Relaxed structures: Cmc21 Si2N2O(110) on P42/mnm GeO2(100)

3 cells of Si2N2O(110) on 6 of GeO2(100), with [1-10] along [01-1]; the film is strained by +3.8% and −3.7% in the plane and −0.1% along its normal. The learned potential PET-MAD placed the film on the substrate, for up to three pairs of terminations. DFT then relaxed up to 6 Å on each side of the interface, with the rest of the substrate held and the rest of the film rigid, and the same atoms of each slab alone.

The strained slab of Cmc21 Si2N2O(110) alone (48 N, 24 O and 48 Si atoms), relaxed in r2SCAN+rVV10:
120
Lattice="2.8753 4.3996 0 -11.5011 8.7991 0 0 0 30.24" pbc="T T F"
N 0.475 4.718 6.575
N -3.359 7.65 6.575
N -7.192 10.583 6.576
Si -0.941 5.327 6.999
Si -4.775 8.259 6.999
Si -8.608 11.193 6.999
O -2.22 4.391 7.164
O -6.054 7.324 7.164
O -9.888 10.257 7.164
N -1.008 6.834 7.714
N -4.842 9.767 7.714
N -8.675 12.7 7.714
Si 1.351 4.749 7.986
Si -2.483 7.682 7.986
Si -6.316 10.615 7.987
Si -2.451 3.182 8.277
Si -6.285 6.115 8.277
Si -10.119 9.048 8.277
N -1.24 2 8.56
N -5.074 4.933 8.56
N -8.908 7.866 8.56
O 0.642 3.889 9.212
O -3.191 6.822 9.212
O -7.025 9.755 9.212
Si 0.004 2.464 9.678
N -2.745 4.045 9.746
Si -3.829 5.397 9.678
N -6.579 6.978 9.746
Si -7.663 8.33 9.678
N -10.413 9.911 9.746
N -0.685 2.765 11.223
N -4.519 5.698 11.223
N -8.353 8.631 11.223
Si -2.241 3.466 11.294
Si -6.075 6.399 11.294
Si -9.909 9.332 11.294
O -0.372 6.72 11.843
O -4.206 9.653 11.843
O -8.04 12.586 11.843
N -2.197 4.815 12.365
N -6.03 7.748 12.365
N -9.864 10.681 12.365
Si 0.182 2.722 12.704
Si -3.652 5.655 12.704
Si -7.486 8.588 12.704
Si -0.778 5.58 12.93
Si -4.612 8.514 12.93
Si -8.445 11.447 12.93
N 0.396 4.363 13.241
N -3.437 7.296 13.241
N -7.271 10.229 13.241
O -0.635 1.868 13.822
O -4.469 4.801 13.822
O -8.303 7.734 13.822
Si 1.629 4.848 14.343
Si -2.204 7.781 14.343
Si -6.038 10.714 14.343
N -1.121 6.443 14.404
N -4.955 9.376 14.404
N -8.789 12.309 14.404
N 0.923 5.191 15.878
N -2.911 8.124 15.878
N -6.745 11.057 15.878
Si -0.634 5.892 15.954
Si -4.468 8.825 15.954
Si -8.301 11.758 15.954
O -1.656 4.755 16.504
O -5.49 7.689 16.504
O -9.324 10.621 16.504
N -3.481 2.851 17.026
N -7.314 5.784 17.026
N -11.148 8.717 17.026
Si 1.773 5.157 17.365
Si -2.061 8.09 17.365
Si -5.894 11.023 17.365
Si -2.062 3.616 17.592
Si -5.896 6.549 17.592
Si -9.729 9.482 17.592
N -0.888 2.398 17.902
N -4.721 5.331 17.902
N -8.555 8.264 17.902
O 0.956 4.303 18.483
O -2.878 7.236 18.483
O -6.711 10.169 18.483
Si 0.367 2.87 18.995
Si -3.466 5.803 18.995
Si -7.3 8.736 18.995
N -2.371 4.48 19.063
N -6.204 7.413 19.063
N -10.038 10.346 19.063
N -0.323 3.177 20.543
N -4.157 6.111 20.543
N -7.991 9.043 20.543
Si -1.89 3.873 20.601
Si -5.724 6.806 20.601
Si -9.558 9.739 20.601
O -2.916 2.689 21.045
O -6.749 5.622 21.045
O -10.583 8.555 21.045
N -1.843 5.207 21.71
N -5.677 8.139 21.71
N -9.511 11.073 21.71
Si 0.553 3.153 22.01
Si -3.281 6.086 22.01
Si -7.114 9.019 22.01
Si -0.412 6.025 22.271
Si -4.245 8.958 22.271
Si -8.079 11.891 22.271
N 0.789 4.799 22.502
N -3.044 7.732 22.502
N -6.878 10.665 22.502
Si -0.634 0.795 23.243
O -0.332 2.367 23.168
Si -4.468 3.728 23.243
O -4.166 5.3 23.168
Si -8.302 6.661 23.243
O -7.999 8.233 23.168
N -0.612 6.93 23.665
N -4.446 9.863 23.665
N -8.28 12.796 23.665
